Relaxed surfaces of CaNi3ZnC (P6/mmm)

Miller indices refer to the conventional cell with roughly a = 5.2 Å, c = 6.7 Å. A slab's termination, or an adsorbate's site, needn't be the most stable one. Unless it was free, the lattice is the bulk crystal's, which may come from another functional.

A (11-22) slab (8 C, 8 Ca, 24 Ni and 8 Zn atoms), relaxed in RPBE:
48
Lattice="8.5345 0 0 0 9.1026 0 0 0 22.7767" pbc="T T F"
Ni 0.14 0 7.651
Ca 0.923 4.551 7.854
Ca 5.324 0 7.979
Ni 2.824 2.175 8.197
Zn 5.229 3.071 8.226
Zn 5.229 6.031 8.226
Ni 2.824 6.928 8.197
C 1.012 1.523 8.328
C 1.012 7.579 8.328
Ni 7.78 2.26 8.598
Ni 7.78 6.843 8.598
Ni 2.058 0 9.096
Ni 6.943 4.551 9.529
Ni 1.213 2.336 10.106
Ni 1.213 6.767 10.106
Ca 3.568 4.551 10.273
Ca 7.953 0 10.362
Zn 3.726 1.464 10.352
C 7.924 3.041 10.354
C 7.924 6.062 10.354
Zn 3.726 7.639 10.352
Ni 6.142 2.275 10.625
Ni 6.142 6.828 10.625
Ni 0.39 4.551 11.071
Ni 5.352 0 11.705
Ni 8.135 2.277 12.151
Ni 8.135 6.826 12.151
C 6.352 1.511 12.423
Zn 2.016 3.088 12.425
Ca 6.324 4.551 12.415
Zn 2.016 6.015 12.425
C 6.352 7.592 12.423
Ca 2.174 0 12.504
Ni 4.529 2.216 12.67
Ni 4.529 6.887 12.67
Ni 7.334 0 13.248
Ni 3.684 4.551 13.681
Ni 6.496 2.291 14.179
Ni 6.496 6.811 14.179
C 4.73 3.028 14.448
C 4.73 6.075 14.448
Zn 0.514 1.48 14.551
Ni 2.918 2.377 14.58
Ni 2.918 6.726 14.58
Zn 0.514 7.623 14.551
Ca 0.418 4.551 14.798
Ca 4.819 0 14.922
Ni 5.602 4.551 15.125

A (11-22) slab with N added as an adsorbate (8 C, 8 Ca, 1 N, 24 Ni and 8 Zn atoms), relaxed in RPBE with the first 25 atoms held:
49
Lattice="8.5345 0 0 0 9.1026 0 0 0 22.7767" pbc="T T F"
Ni 0.14 0 6.401
Ca 0.923 4.551 6.604
Ca 5.324 0 6.729
Ni 2.824 2.175 6.947
Ni 2.824 6.928 6.947
Zn 5.229 3.071 6.976
Zn 5.229 6.031 6.976
C 1.012 1.523 7.078
C 1.012 7.579 7.078
Ni 7.78 2.26 7.348
Ni 7.78 6.843 7.348
Ni 2.058 0 7.846
Ni 6.943 4.551 8.279
Ni 1.213 2.336 8.856
Ni 1.213 6.767 8.856
Ca 3.568 4.551 9.023
Ca 7.953 0 9.112
Zn 3.726 1.464 9.102
C 7.924 3.041 9.104
C 7.924 6.062 9.104
Zn 3.726 7.639 9.102
Ni 6.142 2.275 9.375
Ni 6.142 6.828 9.375
Ni 0.39 4.551 9.821
Ni 5.352 0 10.455
Ni 8.146 2.274 10.9
Ni 8.135 6.813 10.899
Zn 2.029 3.096 11.105
C 6.358 1.512 11.177
Ca 6.321 4.542 11.155
Zn 2.026 6 11.192
C 6.349 7.583 11.173
Ca 2.187 9.073 11.262
Ni 4.533 6.862 11.423
Ni 4.519 2.211 11.457
Ni 7.303 9.075 12.004
Ni 3.681 4.491 12.499
Ni 6.692 2.28 12.933
Ni 6.495 6.773 12.93
Ni 2.674 2.279 13.24
C 4.75 6.037 13.181
Ni 2.96 6.712 13.341
Zn 0.507 7.573 13.3
Zn 0.448 1.311 13.356
C 4.468 2.893 13.363
Ca 0.458 4.498 13.492
Ca 4.88 0.096 13.765
Ni 5.7 4.556 13.913
N 5.347 2.609 14.297

A (11-22) slab with N added as an adsorbate (8 C, 8 Ca, 1 N, 24 Ni and 8 Zn atoms), relaxed in RPBE with the first 25 atoms held:
49
Lattice="8.5345 0 0 0 9.1026 0 0 0 22.7767" pbc="T T F"
Ni 0.14 0 6.401
Ca 0.923 4.551 6.604
Ca 5.324 0 6.729
Ni 2.824 2.175 6.947
Ni 2.824 6.928 6.947
Zn 5.229 3.071 6.976
Zn 5.229 6.031 6.976
C 1.012 1.523 7.078
C 1.012 7.579 7.078
Ni 7.78 2.26 7.348
Ni 7.78 6.843 7.348
Ni 2.058 0 7.846
Ni 6.943 4.551 8.279
Ni 1.213 2.336 8.856
Ni 1.213 6.767 8.856
Ca 3.568 4.551 9.023
Ca 7.953 0 9.112
Zn 3.726 1.464 9.102
C 7.924 3.041 9.104
C 7.924 6.062 9.104
Zn 3.726 7.639 9.102
Ni 6.142 2.275 9.375
Ni 6.142 6.828 9.375
Ni 0.39 4.551 9.821
Ni 5.352 0 10.455
Ni 8.132 2.291 10.917
Ni 8.126 6.83 10.901
Zn 2.047 3.114 11.145
C 6.355 1.51 11.169
Ca 6.319 4.561 11.162
Zn 2.014 6.008 11.162
C 6.339 7.583 11.171
Ca 2.16 9.082 11.283
Ni 4.569 2.246 11.409
Ni 4.515 6.885 11.431
Ni 7.267 9.094 12.016
Ni 3.699 4.553 12.418
Ni 6.508 2.283 12.945
Ni 6.474 6.838 12.939
C 4.773 3.094 13.173
C 4.718 6.117 13.227
Zn 0.415 1.332 13.343
Ni 2.994 2.348 13.293
Ni 2.862 6.618 13.347
Zn 0.47 7.529 13.303
Ca 0.405 4.507 13.493
N 2.298 0.715 13.565
Ca 4.555 9.029 13.782
Ni 5.623 4.6 13.877

A (11-22) slab with N added as an adsorbate (8 C, 8 Ca, 1 N, 24 Ni and 8 Zn atoms), relaxed in RPBE with the first 25 atoms held:
49
Lattice="8.5345 0 0 0 9.1026 0 0 0 22.7767" pbc="T T F"
Ni 0.14 0 6.401
Ca 0.923 4.551 6.604
Ca 5.324 0 6.729
Ni 2.824 2.175 6.947
Ni 2.824 6.928 6.947
Zn 5.229 3.071 6.976
Zn 5.229 6.031 6.976
C 1.012 1.523 7.078
C 1.012 7.579 7.078
Ni 7.78 2.26 7.348
Ni 7.78 6.843 7.348
Ni 2.058 0 7.846
Ni 6.943 4.551 8.279
Ni 1.213 2.336 8.856
Ni 1.213 6.767 8.856
Ca 3.568 4.551 9.023
Ca 7.953 0 9.112
Zn 3.726 1.464 9.102
C 7.924 3.041 9.104
C 7.924 6.062 9.104
Zn 3.726 7.639 9.102
Ni 6.142 2.275 9.375
Ni 6.142 6.828 9.375
Ni 0.39 4.551 9.821
Ni 5.352 0 10.455
Ni 8.135 2.277 10.906
Ni 8.115 6.827 10.888
Zn 2.026 3.078 11.146
Ca 6.32 4.575 11.124
Ca 2.22 0.02 11.24
C 6.355 1.499 11.184
Zn 1.997 6.07 11.195
C 6.306 7.554 11.22
Ni 4.537 2.231 11.396
Ni 4.499 6.863 11.385
Ni 7.31 9.099 12.007
Ni 3.656 4.585 12.332
Ni 6.493 2.37 12.898
Ni 6.609 6.795 12.98
C 4.734 3.155 13.104
Zn 0.555 7.639 13.239
Zn 0.541 1.461 13.285
Ni 2.933 2.435 13.308
Ni 2.943 6.72 13.374
Ca 0.461 4.535 13.482
Ca 4.824 0.16 13.784
Ni 5.639 4.661 13.832
C 5.213 6.438 14.28
N 4.306 7.14 14.765

A (10-10) slab (4 C, 4 Ca, 12 Ni and 4 Zn atoms), relaxed in RPBE with the first 12 atoms held:
24
Lattice="5.2554 0 0 0 6.7244 0 0 0 22.6055" pbc="T T F"
Zn 2.628 0 6.429
C 2.628 3.362 6.583
Ni 1.322 2.132 7.03
Ni 3.934 2.132 7.03
Ni 1.322 4.592 7.03
Ni 3.934 4.592 7.03
Zn 0 0 7.557
C 0 3.362 7.771
Ca 2.628 0 9.294
Ni 0 2.107 9.294
Ca 2.628 3.362 9.294
Ni 0 4.617 9.294
Zn 0 0 10.814
C 0 3.362 10.797
Ni 1.283 2.113 11.586
Ni 3.972 2.113 11.586
Ni 1.283 4.612 11.586
Ni 3.972 4.612 11.586
Zn 2.628 0 12.326
C 2.628 3.362 12.383
Ni 2.628 2.055 13.735
Ni 2.628 4.669 13.735
Ca 0 0 13.827
Ca 0 3.362 14.14

A (10-10) slab (4 C, 4 Ca, 12 Ni and 4 Zn atoms), relaxed in RPBE with the first 12 atoms held:
24
Lattice="5.2554 0 0 0 6.7244 0 0 0 22.6055" pbc="T T F"
Ca 0 3.362 6.016
Ca 0 0 6.267
Ni 2.628 2.051 6.364
Ni 2.628 4.674 6.364
C 2.628 3.362 7.709
Zn 2.628 0 7.779
Ni 1.314 2.107 8.536
Ni 3.942 2.107 8.536
Ni 1.314 4.617 8.536
Ni 3.942 4.617 8.536
Zn 0 0 9.294
C 0 3.362 9.294
Ca 2.628 0 10.795
Ni 0 2.104 10.819
Ca 2.628 3.362 10.791
Ni 0 4.621 10.819
C 0 3.362 12.339
Zn 0 0 12.541
Ni 1.323 2.132 13.072
Ni 3.932 2.132 13.072
Ni 1.323 4.593 13.072
Ni 3.932 4.593 13.072
C 2.628 3.362 13.517
Zn 2.628 0 13.666

A (10-10) slab with N added as an adsorbate (4 C, 4 Ca, 1 N, 12 Ni and 4 Zn atoms), relaxed in RPBE with the first 12 atoms held:
25
Lattice="5.2554 0 0 0 6.7244 0 0 0 22.6055" pbc="T T F"
Zn 2.628 0 6.429
C 2.628 3.362 6.583
Ni 1.322 2.132 7.03
Ni 3.934 2.132 7.03
Ni 1.322 4.592 7.03
Ni 3.934 4.592 7.03
Zn 0 0 7.557
C 0 3.362 7.771
Ca 2.628 0 9.294
Ni 0 2.107 9.294
Ca 2.628 3.362 9.294
Ni 0 4.617 9.294
Zn 0 0.001 10.827
C 0 3.363 10.825
Ni 1.306 2.13 11.622
Ni 3.949 2.13 11.622
Ni 1.307 4.597 11.62
Ni 3.949 4.597 11.62
Zn 2.628 0.002 12.067
C 2.628 3.364 12.589
Ni 2.628 1.776 13.784
Ni 2.628 4.953 13.782
Ca 0 0.006 13.882
Ca 0 3.367 13.932
N 2.628 0.002 14.291

A (10-10) slab with N added as an adsorbate (4 C, 4 Ca, 1 N, 12 Ni and 4 Zn atoms), relaxed in RPBE with the first 12 atoms held:
25
Lattice="5.2554 0 0 0 6.7244 0 0 0 22.6055" pbc="T T F"
Zn 2.628 0 6.429
C 2.628 3.362 6.583
Ni 1.322 2.132 7.03
Ni 3.934 2.132 7.03
Ni 1.322 4.592 7.03
Ni 3.934 4.592 7.03
Zn 0 0 7.557
C 0 3.362 7.771
Ca 2.628 0 9.294
Ni 0 2.107 9.294
Ca 2.628 3.362 9.294
Ni 0 4.617 9.294
Zn 5.253 0 10.745
C 0.001 3.362 10.784
Ni 1.28 2.113 11.598
Ni 3.989 2.115 11.629
Ni 1.28 4.611 11.599
Ni 3.989 4.609 11.629
C 2.635 3.362 12.236
Zn 2.658 0 12.324
Ca 0.045 -0.001 13.666
Ni 2.545 2.151 13.757
Ni 2.546 4.572 13.757
Ca 5.136 3.361 14.654
N 2.299 3.362 15.079

A (10-11) slab with N added as an adsorbate (8 C, 8 Ca, 1 N, 24 Ni and 8 Zn atoms), relaxed in RPBE with the first 25 atoms held:
49
Lattice="8.5345 0 0 -3.2362 10.0002 0 0 0 22.5583" pbc="T T F"
Ca 2.446 0.818 6.155
Zn 5.266 4.436 6.892
Zn 3.613 9.502 6.867
Ni 1.142 8.742 7.14
Ni 2.85 3.606 7.173
Ni 0.032 1.421 7.537
Ni -0.708 3.905 7.502
Ni -1.504 6.387 7.457
C -0.644 8.105 7.539
Ni -2.396 8.901 7.489
C 1.023 3.067 7.555
Ca 3.323 6.603 7.672
Ca 5.338 1.742 8.143
C 1.027 0.33 8.784
Ni 1.226 4.585 8.81
C -0.58 5.339 8.777
Ni 0.403 7.033 8.841
Ni 2.053 1.995 8.865
Ni -0.425 9.54 8.882
Ni 6.167 4.702 9.319
Ni 4.517 9.795 9.325
Zn 2.071 8.924 9.41
Zn 3.627 3.969 9.504
Ca -2.337 7.496 9.929
Ca -0.455 2.648 10.129
Zn 3.701 1.221 10.596
Zn 2.106 6.171 10.552
Ni 1.214 0.354 10.747
Ni -0.425 5.446 10.737
Ni 6.199 0.631 11.149
Ni 5.347 3.132 11.2
Ni 4.513 5.551 11.22
Ni 3.67 8.143 11.198
C 6.327 4.827 11.273
C 4.707 9.806 11.27
Ca 0.352 8.377 11.962
Ca 2.39 3.456 12.336
C 6.42 2.088 12.471
C 4.69 7.05 12.495
Ni 8.119 1.21 12.609
Ni 7.273 3.784 12.582
Ni 6.429 6.235 12.556
Ni 5.591 8.721 12.572
Ni 4.654 1.405 12.861
Ni 2.897 6.469 12.87
Zn 0.513 5.648 13.161
Zn 2.022 0.422 13.362
N 3.927 0.001 13.708
Ca 2.888 9.233 14.037
